Relaxed structures: SbTa on amorphous HfO2

The learned potential PET-MAD made the oxide and the electrode by melting and quenching. DFT then relaxed the atoms toward forces of 0.1 eV/Å.

A periodic stack of oxide and electrode (Hf42O84Sb26Ta25), relaxed in r2SCAN:
177
Lattice="10.5 0 0 0 10.5 0 0 0 27.4883" pbc="T T T"
Hf 4.276 5.323 0.112
O 9.221 2.671 0.171
Hf 5.796 10.243 0.36
O 7.341 8.823 0.824
O 1.588 1.797 0.916
Hf 7.287 6.687 1.007
O 0.54 7.357 1.133
O 5.902 5.324 1.505
O 9.364 0.363 1.615
O 3.757 3.91 1.61
O 0.956 4.275 1.588
O 3.494 6.488 1.633
O 2.24 9.57 1.614
O 4.94 9.095 1.764
Hf 0.205 9.259 1.975
O 6.403 0.738 2.112
O 8.882 6.03 2.225
Hf 2.304 2.87 2.529
Hf 0.33 5.879 2.548
Hf 3.428 8.294 2.723
O 6.878 7.323 2.916
Hf 7.21 9.31 2.943
Hf 4.648 5.073 3.075
O 9.196 8.464 3.05
O 3.321 1.35 3.442
Hf 9.483 1.505 3.384
O 1.501 7.336 3.505
O 0.45 10.43 3.633
Hf 5.315 1.356 3.694
O 5.645 3.407 3.711
O 0.712 2.632 3.756
O 8.383 3.009 4.132
O 2.916 4.317 4.052
O 4.477 6.893 4.053
O 8.241 0.21 4.218
O 5.619 9.912 4.231
Hf 8.454 6.794 4.273
O 10.031 5.322 4.376
O 2.829 9.266 4.547
Hf 1.813 0.633 5.033
O 6.889 5.734 5.119
O 7.619 8.525 5.101
Hf 6.791 3.6 5.499
O 10.062 7.743 5.518
Hf 1.617 7.859 5.465
O 10.225 1.373 5.559
O 6.089 1.585 5.609
Hf 10.012 3.559 5.551
Hf 9.478 9.762 5.661
Hf 5.015 6.656 5.941
O 2.805 2.07 6.021
Hf 2.898 4.027 6.071
Hf 6.465 9.902 6.103
O 4.943 4.568 6.237
O 2.974 6.532 6.25
O 1.041 9.695 6.286
O 8.397 3.777 6.628
O 1.038 4.249 6.572
O 5.406 8.39 6.8
O 8.192 10.147 7.047
Sb 3.776 3.998 9.248
Sb 6.149 2.239 9.322
Sb 8.019 4.336 9.982
Sb 5.729 6.024 10.349
Sb 4.957 9.906 10.672
Sb 1.436 3.891 10.841
Sb 1.552 0.868 10.872
Sb 2.804 7.407 11.056
Sb 8.098 0.499 11.231
Ta 4.065 2.029 11.422
Sb 0.186 8.197 11.594
Sb 7.554 8.152 12.003
Ta 6.36 3.355 12.143
Ta 3.909 4.935 12.302
Ta 4.927 7.862 12.904
Sb 9.536 2.528 13.044
Ta 6.095 0.213 13.262
Sb 8.426 5.28 13.264
Ta 1.729 2.532 13.42
Ta 0.62 10.321 13.414
Sb 3.446 0.007 13.761
Ta 2.178 7.907 13.91
Sb 1.286 5.188 14.058
Ta 4.4 2.864 14.229
Ta 5.907 5.35 14.269
Ta 9.977 7.372 14.32
Sb 8.535 10.347 14.562
Ta 7.256 2.521 14.794
Ta 7.408 7.764 14.883
Ta 3.635 5.945 15.48
Ta 4.896 8.555 15.489
Ta 10.059 1.982 15.773
Ta 2.163 0.779 16.095
Ta 5.15 0.916 16.085
Ta 8.168 4.776 16.075
Ta 2.263 3.467 16.204
Ta 10.335 9.143 16.242
Ta 0.979 6.358 16.601
Ta 5.416 3.794 16.729
Sb 2.617 8.591 16.951
Ta 5.889 6.485 17.195
Ta 8.882 6.932 17.41
Sb 6.942 9.168 17.483
Sb 7.611 1.97 17.561
Sb 10.352 4.058 17.809
Sb 0.394 0.555 18.277
Sb 3.62 1.905 18.294
Sb 3.322 5.346 18.273
Sb 7.257 4.725 18.912
Sb 0.408 7.923 19.017
Sb 4.853 7.59 19.745
O 6.187 1.228 20.3
O 8.847 10.037 20.777
O 6.253 8.612 21.08
Hf 4.732 2.155 21.222
O 0.628 4.858 21.175
O 3.512 3.903 21.331
O 5.267 6.325 21.361
Hf 7.06 10.406 21.445
Hf 1.611 3.18 21.524
O 8.035 6.195 21.459
Hf 0.078 10.191 21.619
O 2.948 1.448 21.809
O 0.235 1.698 21.864
O 1.982 9.472 22.065
O 5.861 3.542 22.294
Hf 9.725 5.673 22.275
O 10.33 7.977 22.407
Hf 6.807 7.282 22.544
O 5.211 0.492 22.661
Hf 4.47 5.107 22.732
O 7.73 1.19 22.932
O 9.199 3.769 22.956
Hf 1.771 7.735 23.138
Hf 3.38 0.013 23.21
O 2.722 5.955 23.168
O 7.465 9.13 23.392
Hf 7.382 3.076 23.462
O 1.505 3.228 23.496
O 10.178 10.449 23.586
O 3.592 8.575 23.81
Hf 10.342 2.039 24.021
O 0.399 5.945 23.995
O 5.47 6.596 23.968
O 8.439 6.712 23.951
O 3.924 3.96 24.38
Hf 9.444 8.532 24.362
Hf 7.066 0.253 24.768
Hf 1.954 4.786 24.838
O 1.022 8.426 24.803
O 6.026 2.096 24.876
O 3.055 0.905 24.966
O 7.566 4.346 25.003
O 8.562 1.934 25.126
O 10.45 3.742 25.344
Hf 9.277 5.553 25.517
Hf 4.543 7.813 25.506
O 8.613 9.841 25.668
Hf 4.214 2.47 25.758
O 5.675 9.543 25.775
O 3.092 6.309 26.011
O 0.57 1.369 26.062
O 9.641 7.449 26.123
O 2.606 3.594 26.501
O 0.747 5.51 26.611
O 2.958 8.81 26.604
Hf 7.418 3.234 26.66
Hf 1.177 7.542 26.732
O 5.438 3.669 26.936
O 7.196 1.042 26.988
O 5.582 6.819 26.962
Hf 9.342 0.642 27.064
Hf 2.245 0.161 27.151
O 8.174 5.183 27.226
Hf 0.645 3.328 27.275
O 4.159 0.956 27.351
O 0.365 9.635 27.355

A periodic stack of oxide and electrode (Hf42O84Sb26Ta25), relaxed in r2SCAN:
177
Lattice="10.5 0 0 0 10.5 0 0 0 27.1744" pbc="T T T"
O 0.455 1.167 0.002
Hf 5.263 3.314 0.005
O 6.358 8.958 0.178
O 8.973 8.248 0.341
O 4.359 1.413 0.385
Hf 7.344 0.245 0.464
O 6.931 2.161 0.836
O 0.78 5.932 0.846
Hf 2.228 7.66 0.79
O 3.553 9.269 0.932
O 3.621 3.671 1.347
O 9.029 0.108 1.648
O 2.075 1.187 1.722
O 9.242 3.432 1.8
O 3.846 6.842 1.814
O 6.59 7.027 1.827
Hf 0.03 1.618 1.934
O 5.881 4.252 1.932
Hf 5.191 8.564 1.869
O 1.046 8.598 2.002
Hf 3.837 1.802 2.346
Hf 9.637 8.635 2.307
O 6.303 10.269 2.252
Hf 10.46 5.04 2.518
O 9.097 6.619 2.612
Hf 7.33 3.112 2.692
Hf 3.991 5.039 2.769
O 0.759 3.169 3.127
O 1.999 5.471 3.305
O 0.244 0.461 3.646
O 3.495 0.337 3.743
O 5.767 1.9 3.668
Hf 7.215 6.761 3.747
O 8.165 8.784 3.82
O 8.364 1.711 3.926
O 3.456 3.182 3.912
O 7.885 4.679 3.972
O 5.603 8.293 3.958
Hf 7.032 0.137 4.167
O 5.316 5.569 4.301
O 0.228 8.287 4.27
O 0.007 5.282 4.654
Hf 1.823 10.033 4.741
O 2.81 8.181 4.81
Hf 1.636 3.65 4.864
Hf 1.444 6.693 5.2
Hf 9.882 1.247 5.351
Hf 4.163 1.509 5.432
O 1.804 1.733 5.409
O 5.679 0.03 5.614
O 8.23 6.838 5.556
Hf 4.557 8.715 5.677
Hf 8.669 4.813 5.812
Hf 9.455 8.549 5.751
O 8.405 10.411 5.782
O 9.947 3.173 5.927
O 2.635 5.196 5.885
Hf 4.972 5.093 6.25
O 0.356 10.116 6.158
O 3.282 10.272 6.245
O 4.428 3.148 6.447
O 6.884 4.623 6.575
O 0.232 7.252 6.635
O 4.895 7.106 6.689
Sb 5.984 1.768 9.067
Sb 2.37 8.636 9.216
Sb 9.795 3.131 9.365
Sb 9.593 0.302 9.569
Sb 2.026 5.401 9.568
Sb 5.027 5.326 9.74
Sb 9.105 6.169 9.685
Sb 2.528 1.84 9.877
Sb 6.28 8.589 10.125
Ta 7.42 3.974 10.654
Ta 8.928 8.595 11.03
Ta 4.351 10.389 11.124
Ta 7.129 0.735 11.333
Ta 3.876 7.613 11.366
Ta 4.958 2.88 11.537
Ta 0.925 7.13 11.529
Ta 1.238 9.968 11.471
Ta 0.176 4.458 11.807
Ta 9.848 1.757 12.059
Ta 2.898 5.171 12.541
Ta 8.653 6.185 12.528
Ta 2.718 1.804 12.736
Sb 5.812 5.702 12.753
Ta 6.904 8.513 12.899
Ta 7.254 3.083 13.131
Ta 3.011 9.177 13.419
Ta 5.396 0.686 13.499
Ta 10.092 8.675 13.587
Sb 8.276 0.345 14.047
Ta 0.725 6.192 14.238
Ta 0.744 0.708 14.259
Ta 4.487 3.609 14.292
Sb 9.514 3.818 14.425
Ta 1.706 3.473 14.817
Ta 3.448 6.396 14.964
Sb 5.214 8.832 15.189
Sb 8.431 7.209 15.268
Ta 3.367 0.87 15.452
Sb 6.213 2.058 15.809
Sb 1.525 8.729 15.784
Sb 5.698 5.327 16.531
Ta 9.5 9.765 16.553
Sb 0.605 1.694 16.9
Sb 1.325 5.531 16.98
Sb 3.514 3.386 17.186
Sb 6.897 9.204 17.712
Sb 3.678 7.039 17.759
Sb 8.002 1.321 17.898
Sb 3.705 0.433 18.145
Sb 9.293 7.638 18.471
Sb 0.675 9.693 19.083
O 1.674 2.484 20.586
O 8.623 2.957 20.593
O 6.843 10.224 20.642
O 10.482 0.291 20.842
Hf 3.483 1.818 20.984
O 5.444 2.474 20.96
O 4.596 7.992 20.963
O 4.841 5.047 21.245
Hf 7.263 1.539 21.285
O 1.955 6.242 21.356
Hf 10.466 2.442 21.527
O 7.312 6.468 21.478
O 3.61 0.047 21.649
O 10.234 4.639 21.644
Hf 8.248 4.771 21.625
Hf 5.332 9.597 21.745
Hf 3.755 6.547 21.954
O 9.521 7.801 22.049
O 8.913 1.193 22.641
Hf 0.46 6.366 22.584
Hf 10.215 9.678 22.552
Hf 5.181 3.835 22.675
O 7.238 3.448 22.793
O 1.36 8.429 22.825
O 6.219 0.846 22.93
O 3.558 2.582 22.853
Hf 7.768 7.473 23.151
O 0.752 2.468 23.375
O 6.017 8.609 23.387
O 3.595 4.944 23.49
O 8.706 5.627 23.523
O 8.602 9.348 23.742
O 3.718 7.444 23.91
O 6.019 5.482 23.982
O 1.183 5.261 24.082
Hf 2.334 3.447 24.344
Hf 7.434 1.347 24.43
O 0.408 10.22 24.461
Hf 2.071 8.444 24.722
O 8.841 2.841 24.938
O 0.078 7.426 24.894
Hf 7.611 4.462 24.959
O 6.253 2.859 25.207
Hf 4.348 5.848 25.199
Hf 0.043 1.737 25.303
O 7.66 7.8 25.306
Hf 5.445 9.013 25.325
O 2.244 1.646 25.397
O 3.577 9.715 25.379
Hf 9.485 8.987 25.627
O 6.337 0.25 25.712
O 0.746 3.653 25.896
O 3.796 4.021 25.853
O 8.781 0.446 25.956
Hf 0.378 5.588 26.012
O 2.414 6.726 26.065
O 8.836 5.539 26.314
O 5.242 7.253 26.293
O 6.335 5.041 26.562
O 1.341 9.104 26.597
Hf 2.509 0.418 26.957
Hf 7.282 6.882 27.069

A periodic stack of oxide and electrode (Hf42O84Sb26Ta25), relaxed in r2SCAN:
177
Lattice="10.5 0 0 0 10.5 0 0 0 26.9138" pbc="T T T"
Hf 2.775 9.934 0.027
O 1.184 0.691 0.149
Hf 1.162 4.398 0.428
O 7.779 2.946 0.53
Hf 6.172 9.457 0.66
O 10.015 5.949 1.025
O 7.415 5.562 1.066
O 4.718 2.679 1.165
O 10.318 3.051 1.175
O 2.072 6.09 1.313
O 4.202 0.064 1.53
Hf 10.31 0.882 1.53
O 4.62 6.019 1.475
O 7.623 8.038 1.468
Hf 6.541 1.8 1.648
O 9.991 9.276 1.593
Hf 8.721 4.23 1.924
Hf 0.827 7.703 1.923
O 2.133 9.229 1.904
O 7.45 0.001 1.959
O 2.489 3.743 1.992
O 5.317 8.437 2.249
Hf 6.333 6.62 2.464
O 1.465 1.218 2.606
Hf 3.479 2.112 2.824
O 8.097 2.505 2.982
Hf 3.293 5.388 3.006
Hf 3.733 9.195 3.175
Hf 8.489 9.203 3.177
O 5.471 1.475 3.401
O 10.002 4.739 3.515
O 7.324 5.02 3.471
O 2.48 7.393 3.457
O 9.793 0.378 3.586
O 10.135 7.582 3.633
O 4.298 3.723 3.979
O 7.537 7.619 3.982
O 4.986 6.265 4.072
O 3.32 0.437 4.164
Hf 1.147 0.694 4.554
O 1.974 2.635 4.649
O 2.084 5.176 4.737
Hf 8.771 6.126 4.725
O 7.502 10.433 4.691
Hf 8.435 1.723 4.793
O 4.907 9.027 4.939
Hf 6.432 4.265 5.214
O 1.32 9.308 5.216
Hf 5.359 0.62 5.255
Hf 0.322 3.997 5.257
Hf 1.518 7.298 5.286
O 8.645 3.984 5.484
O 10.295 1.932 5.574
O 6.686 2.281 5.655
Hf 3.324 3.568 5.933
O 10.426 6.073 5.917
Hf 5.148 7.17 5.906
O 7.073 6.051 5.959
O 4.136 1.846 6.284
O 4.859 4.788 6.345
O 3.208 7.213 6.255
O 1.531 3.816 7.085
Sb 6.189 9.51 7.787
Sb 8.806 10.233 8.256
Sb 4.792 6.192 8.899
Ta 1.03 3.692 8.95
Sb 9.032 2.531 9.072
Sb 2.115 8.178 9.346
Sb 7.417 5.19 9.8
Sb 4.289 10.002 9.909
Sb 3.22 2.645 10.039
Ta 2.649 5.534 10.347
Sb 10.278 5.673 10.459
Sb 10.094 9.567 10.787
Sb 6.38 1.754 11.02
Sb 6.894 7.884 11.203
Ta 0.376 1.815 11.291
Ta 4.079 7.546 11.486
Ta 8.704 3.449 11.873
Ta 1.105 7.548 12.047
Ta 1.5 4.14 12.423
Sb 4.407 4.82 12.607
Ta 5.587 10.139 12.702
Sb 2.752 1.504 12.773
Ta 7.1 5.436 12.793
Ta 8.593 8.438 13.282
Ta 0.547 10.223 13.344
Sb 8.416 1.013 13.424
Ta 9.816 5.639 13.402
Sb 3.097 8.892 13.744
Ta 5.939 2.475 13.805
Ta 5.566 7.438 13.931
Ta 2.525 6.123 14.184
Ta 0.324 2.517 14.262
Ta 8.313 3.818 14.797
Ta 3.139 3.396 14.871
Ta 4.285 0.719 15.005
Sb 0.325 7.737 15.046
Ta 6.836 9.731 15.159
Ta 5.517 5.021 15.403
Ta 8.053 6.724 15.428
Ta 9.555 10.187 15.671
Ta 0.487 4.892 15.77
Sb 1.617 0.576 16.095
Ta 7.133 1.875 16.299
Sb 5.458 7.545 16.79
Sb 2.953 5.432 17.015
Sb 9.849 2.418 17.098
Sb 4.418 2.786 17.326
Sb 7.3 4.503 17.514
Sb 5.376 0.056 17.645
Sb 8.204 8.747 17.79
Sb 9.607 6.141 17.976
O 3.871 7.571 20.408
O 4.153 4.015 20.454
O 0.875 6.443 20.518
O 0.986 2.771 20.64
O 6.443 5.933 20.691
O 0.732 9.848 20.706
O 8.876 8.028 21.125
O 6.465 2.528 21.201
Hf 4.355 5.828 21.243
Hf 0.864 4.623 21.335
O 6.087 9.567 21.348
Hf 0.371 1.082 21.511
Hf 0.335 8.057 21.548
O 8.922 1.11 21.584
Hf 7.377 4.352 21.646
O 9.341 4.587 21.676
Hf 7.099 7.689 21.674
Hf 3.905 9.013 21.742
O 3.397 0.741 21.77
Hf 4.488 2.717 21.948
Hf 7.014 0.742 22.155
O 2.679 5.2 22.318
O 2.16 8.469 22.627
O 5.397 4.512 22.739
O 5.075 7.353 22.692
O 7.593 6.019 22.992
O 5.419 1.404 23.225
O 0.7 3.914 23.279
O 0.154 6.618 23.291
O 1.143 1.257 23.413
O 7.283 8.671 23.507
O 10.191 9.242 23.472
O 7.773 3.597 23.649
O 4.344 9.559 23.749
Hf 3.2 0.724 23.834
O 3.442 2.933 23.885
O 7.834 0.712 24.045
Hf 9.562 4.934 23.957
Hf 2.256 4.723 24.269
Hf 6.429 5.033 24.46
Hf 5.55 8.233 24.524
Hf 1.169 8.024 24.582
O 2.792 6.712 24.703
Hf 8.728 9.483 24.739
O 1.949 9.937 24.974
O 9.584 3.001 25.193
Hf 0.458 1.567 25.291
O 8.197 5.597 25.436
O 5.34 6.405 25.424
Hf 7.729 2.169 25.466
O 5.927 3.368 25.496
O 0.624 5.253 25.517
O 3.753 0.956 25.829
O 9.841 8.041 25.758
O 1.8 2.921 25.958
O 7.148 8.576 25.978
O 9.286 0.599 26.125
Hf 4.12 2.852 26.175
O 3.277 4.726 26.23
O 4.501 8.652 26.433
O 6.435 0.825 26.707
Hf 3.543 6.699 26.672
O 1.88 8.027 26.679
Hf 8.558 6.927 26.877

A periodic stack of oxide and electrode (Hf42O84Sb26Ta25), relaxed in r2SCAN:
177
Lattice="10.5 0 0 0 10.5 0 0 0 27.0894" pbc="T T T"
O 9.392 0.356 0.045
Hf 5.441 4.495 0.146
O 8.921 8.336 0.078
O 4.646 0.538 0.281
Hf 2.983 7.194 0.251
Hf 3.005 2.049 0.416
O 1.059 1.446 0.71
Hf 7.213 7.239 0.708
O 8.929 5.994 1.032
O 8.823 2.935 1.077
O 7.059 10.291 1.102
O 1.218 6.522 1.318
O 3.034 8.92 1.499
Hf 7.001 1.899 1.617
O 5.172 2.992 1.604
O 3.784 5.774 1.578
O 0.536 9.548 1.728
O 6.579 5.427 1.797
O 5.499 7.854 1.76
O 2.632 3.485 1.941
Hf 4.928 9.874 1.877
Hf 9.052 9.655 1.985
O 3.19 0.985 2.333
Hf 8.724 4.535 2.338
O 7.99 7.988 2.563
Hf 1.907 5.284 2.71
O 0.145 4.034 2.827
O 8.554 0.868 2.857
O 5.707 0.992 3.061
O 7.377 3.226 3.107
Hf 5.142 6.102 3.09
Hf 1.975 10.035 3.068
Hf 4.035 2.714 3.331
O 4.212 9.565 3.837
O 0.799 0.943 4.061
O 3.285 6.335 4.066
O 9.563 9.255 4.113
O 5.307 4.306 4.2
O 8.338 5.396 4.258
Hf 0.613 2.857 4.414
O 2.478 3.85 4.396
O 0.743 5.984 4.417
Hf 7.73 7.96 4.508
O 5.771 7.301 4.612
O 1.908 8.791 4.72
Hf 8.756 0.669 4.868
O 7.168 9.762 4.923
O 3.878 1.643 4.971
O 9.203 2.726 4.965
Hf 7.101 3.667 5.079
Hf 5.39 0.438 5.157
Hf 3.874 8.165 5.284
O 7 1.697 5.373
Hf 2.169 5.36 5.802
Hf 9.639 5.511 5.88
O 9.022 7.45 5.938
Hf 0.207 8.663 5.9
O 0.556 4.075 6.122
O 4.851 9.452 6.463
O 9.806 10.389 6.472
O 7.881 4.749 6.739
O 3.299 6.804 6.666
O 0.757 6.701 6.823
Sb 5.385 2.395 7.838
Sb 2.313 10.468 7.969
Ta 2.084 7.672 8.094
Ta 7.378 4.093 8.605
Ta 10.077 10.321 8.599
Sb 2.317 3.905 8.735
Sb 7.7 8.932 8.732
Ta 5.041 9.999 8.667
Sb 9.579 2.579 8.779
Sb 4.764 6.986 9.206
Ta 7.288 1.159 9.618
Ta 3.638 1.537 9.998
Ta 4.851 4.086 10.159
Sb 0.295 8.038 10.189
Ta 2.29 6.196 10.356
Ta 3.299 9.111 10.668
Sb 0.93 0.561 11.023
Sb 7.085 5.584 11.085
Ta 6.35 8.407 11.283
Ta 8.884 9.78 11.256
Ta 2.53 3.606 11.633
Ta 5.55 0.706 11.749
Ta 4.257 6.471 12.13
Sb 8.168 1.774 12.351
Ta 2.894 0.994 12.794
Sb 5.098 3.4 12.825
Ta 1.571 8.633 12.86
Sb 1.481 5.798 13.038
Sb 8.833 7.683 13.192
Ta 4.426 9.105 13.36
Sb 8.334 4.559 13.561
Ta 10.173 0.169 13.691
Ta 7.17 9.839 13.661
Sb 1.085 2.624 14.24
Ta 6.086 6.826 14.232
Sb 5.28 1.041 14.813
Ta 3.371 4.501 14.774
Ta 3.102 7.239 15.003
Sb 2.496 10.226 15.401
Ta 6.207 3.895 15.513
Sb 0.332 8.251 15.497
Ta 5.867 8.834 15.949
Sb 8.464 10.275 16.189
Sb 8.865 3.658 16.606
Sb 7.735 6.415 16.624
Ta 4.866 5.888 16.764
Sb 1.896 5.302 16.967
Sb 4.069 3.38 17.556
Sb 6.937 1.931 17.659
Sb 3.643 8.336 17.739
Sb 6.193 7.576 18.71
O 0.012 8.674 19.917
O 9.321 1.531 20.018
Hf 10.274 10.471 20.649
Hf 7.52 2.207 20.77
O 7.752 4.072 20.798
O 5.561 2.127 20.913
O 1.514 5.883 20.997
Hf 10.395 7.136 21.175
O 3.552 8.069 21.221
O 3.141 4.047 21.463
O 5.527 5.742 21.488
O 8.285 7.388 21.458
O 6.062 9.653 21.489
Hf 3.647 6.155 21.597
O 3.122 0.769 21.745
O 8.799 10.154 21.845
Hf 7.417 5.592 22.048
Hf 1.169 4.127 22.086
Hf 4.218 2.504 22.244
O 9.734 5.373 22.181
Hf 4.216 9.611 22.203
O 0.609 0.676 22.338
O 0.582 8.013 22.709
Hf 7.38 8.837 22.655
O 7.606 1.854 22.849
O 10.244 3.036 23.114
Hf 9.407 1.068 23.467
O 2.396 2.841 23.549
O 3.55 6.508 23.618
O 6.874 7.003 23.564
O 1.345 5.187 23.718
Hf 2.104 0.779 23.762
O 4.26 0.9 23.841
O 5.145 3.487 23.77
O 7.704 4.487 23.838
O 2.643 9.288 23.776
O 5.394 8.987 23.877
Hf 9.638 4.742 24.199
Hf 1.654 7.449 24.253
O 8.435 9.789 24.253
Hf 6.787 2.712 24.611
O 10.049 6.72 24.79
O 0.352 0.633 24.965
Hf 5.417 7.109 24.953
Hf 2.819 4.344 25.091
O 8.846 2.26 25.155
O 6.43 0.763 25.401
Hf 4.604 10.224 25.436
O 2.651 0.481 25.927
O 3.922 8.283 25.947
O 4.232 5.709 26.035
O 1.851 6.021 25.98
Hf 7.817 9.98 26.113
O 1.608 3.201 26.189
O 9.951 4.568 26.214
O 1.203 8.293 26.222
O 6.424 8.537 26.236
O 4.085 3.238 26.292
O 6.624 6.007 26.315
O 6.743 3.151 26.637
Hf 10.139 2.562 26.694
Hf 10.351 6.572 26.764
Hf 0.869 10.216 26.761

A periodic stack of oxide and electrode (Hf42O84Sb26Ta25), relaxed in r2SCAN:
177
Lattice="10.5 0 0 0 10.5 0 0 0 27.4779" pbc="T T T"
Hf 6.143 3.721 0.062
Hf 1.354 1.121 0.288
O 8.093 4.973 0.559
Hf 0.067 8.351 0.634
Hf 7.991 0.937 0.81
O 9.909 1.826 0.754
O 6.005 1.831 1.092
O 1.457 9.801 1.178
O 0.229 4.373 1.296
O 9.21 9.683 1.369
O 1.656 7.379 1.57
O 7.058 7.055 1.667
O 2.623 5.045 1.842
O 4.182 9.292 1.819
O 6.848 9.931 1.915
O 5.878 4.41 1.978
O 9.752 7.134 2.069
O 1.548 2.007 2.154
O 8.082 2.747 2.24
Hf 7.692 5.203 2.593
Hf 10.09 2.866 2.67
Hf 0.964 5.768 2.689
Hf 8.196 8.425 2.764
Hf 2.455 8.824 2.796
O 4.263 1.159 3.107
Hf 5.857 2.666 3.062
Hf 5.455 10.041 3.345
O 9.574 4.772 3.505
Hf 2.567 1.997 3.837
O 1.64 10.351 3.841
O 1.298 3.77 3.994
O 7.966 6.626 4.009
O 1.675 7.273 4.103
O 6.643 1.152 4.202
O 9.636 1.716 4.252
O 4.24 3.3 4.295
O 4.033 8.835 4.301
O 9.267 9.23 4.328
O 7.144 3.969 4.353
O 6.679 8.766 4.402
Hf 0.08 0.104 5.143
Hf 8.733 5.508 5.481
O 1.529 1.704 5.578
Hf 7.816 2.179 5.593
O 5.419 5.918 5.791
Hf 4.894 7.818 5.847
O 0.264 5.689 5.939
Hf 0.925 3.653 5.991
Hf 1.373 7.394 6.05
Hf 7.93 8.961 6.045
Hf 4.739 4.109 6.061
O 9.232 3.599 6.197
O 8.63 0.401 6.337
O 2.727 4.237 6.426
O 0.541 9.099 6.404
O 6.188 2.803 6.55
O 8.557 7.159 6.56
O 3.168 7.531 6.754
O 6.147 8.842 6.929
Sb 0.728 1.852 8.705
Sb 2.861 0.057 9.007
Sb 4.176 3.962 9.114
Sb 8.154 3.473 9.44
Sb 5.499 1.454 9.658
Sb 7.332 6.19 10.045
Sb 9.259 10.323 10.079
Sb 1.116 4.816 10.486
Ta 2.744 2.361 10.983
Ta 10.374 2.206 11.275
Ta 5.789 4.009 11.336
Ta 7.622 1.671 11.767
Sb 2.838 9.901 11.763
Ta 8.848 4.515 11.98
Sb 4.514 6.364 12.124
Sb 6.768 9.372 12.102
Ta 5.036 1.024 12.645
Sb 10.143 6.997 12.798
Ta 7.2 6.6 12.925
Ta 9.507 10.22 12.906
Ta 1.072 4.419 13.254
Ta 2.401 7.435 13.345
Sb 3.887 3.444 13.36
Ta 1.699 1.496 13.564
Ta 6.839 3.518 13.804
Ta 9.441 2.451 13.865
Ta 5.067 8.309 14.269
Ta 7.113 0.624 14.509
Sb 1.06 9.493 14.617
Ta 9.027 5.282 14.91
Ta 3.086 5.447 15.11
Sb 4.15 0.413 15.187
Sb 8.002 8.249 15.233
Sb 6.043 5.632 15.457
Ta 0.819 6.777 15.639
Ta 0.662 3.52 15.804
Ta 9.582 0.443 15.876
Ta 5.587 2.609 16.309
Ta 3.032 8.472 16.31
Ta 8.267 3.035 16.37
Ta 1.772 0.898 16.521
Sb 3.125 3.457 17.152
Sb 5.617 8.278 17.183
Sb 7.043 0.494 17.414
Ta 7.65 6.359 17.72
Sb 10.139 5.258 17.787
Sb 0.218 8.915 17.779
Sb 2.693 6.272 18.007
Sb 10.29 2.049 18.277
Sb 6.596 3.968 18.592
Sb 2.728 9.975 18.686
O 7.595 7.04 19.438
O 2.879 1.904 20.881
O 0.598 6.169 20.985
O 9.429 3.837 21.193
O 5.139 7.201 21.231
Hf 7.118 7.361 21.326
O 7.715 1.385 21.47
Hf 7.576 3.402 21.547
O 0.106 10.104 21.521
Hf 2.053 0.228 21.566
O 8.967 8.164 21.576
O 2.299 8.615 21.596
O 5.49 2.818 21.667
O 6.755 9.4 21.739
O 4.18 10.232 21.67
Hf 0.424 7.936 21.757
Hf 0.607 4.467 21.967
Hf 5.815 0.784 22.217
O 2.741 4.777 22.186
Hf 3.563 2.947 22.344
O 7.242 5.592 22.374
Hf 4.165 8.358 22.383
Hf 8.681 10.131 22.414
O 1.228 2.555 22.678
O 7.683 3.357 23.538
O 1.985 0.124 23.613
O 4.431 1.53 23.598
O 7.002 0.503 23.826
O 9.534 0.975 23.777
O 0.62 5.346 23.771
O 0.471 7.98 23.766
O 3.041 7.475 23.991
O 8.525 8.937 24.031
O 4.808 5.588 24.052
O 5.22 8.783 24.083
Hf 2.711 5.359 24.17
Hf 6.775 5.093 24.333
Hf 0.725 1.725 24.447
O 2.952 3.358 24.53
Hf 7.989 1.929 25.012
O 6.825 7.117 24.989
Hf 1.829 9.062 24.963
Hf 6.974 9.339 25.131
Hf 10.095 6.704 25.23
O 9.793 2.884 25.274
O 6.048 3.162 25.384
O 8.525 5.326 25.532
Hf 4.705 7.204 25.479
Hf 4.322 2.09 25.573
O 0.911 0.223 25.932
O 5.508 0.448 25.966
O 3.132 5.909 26.12
O 3.446 8.797 26.22
O 0.881 7.943 26.273
O 8.029 0.225 26.373
O 0.505 5.406 26.457
O 5.814 5.553 26.591
O 9.003 7.74 26.719
O 1.347 2.928 26.77
O 7.889 2.709 26.949
O 5.944 8.401 26.863
Hf 9.705 3.903 27.021
O 3.287 0.972 27.083
O 4.115 3.487 27.179
Hf 7.354 6.735 27.171
Hf 4.559 9.921 27.398
Hf 2.381 4.575 27.455
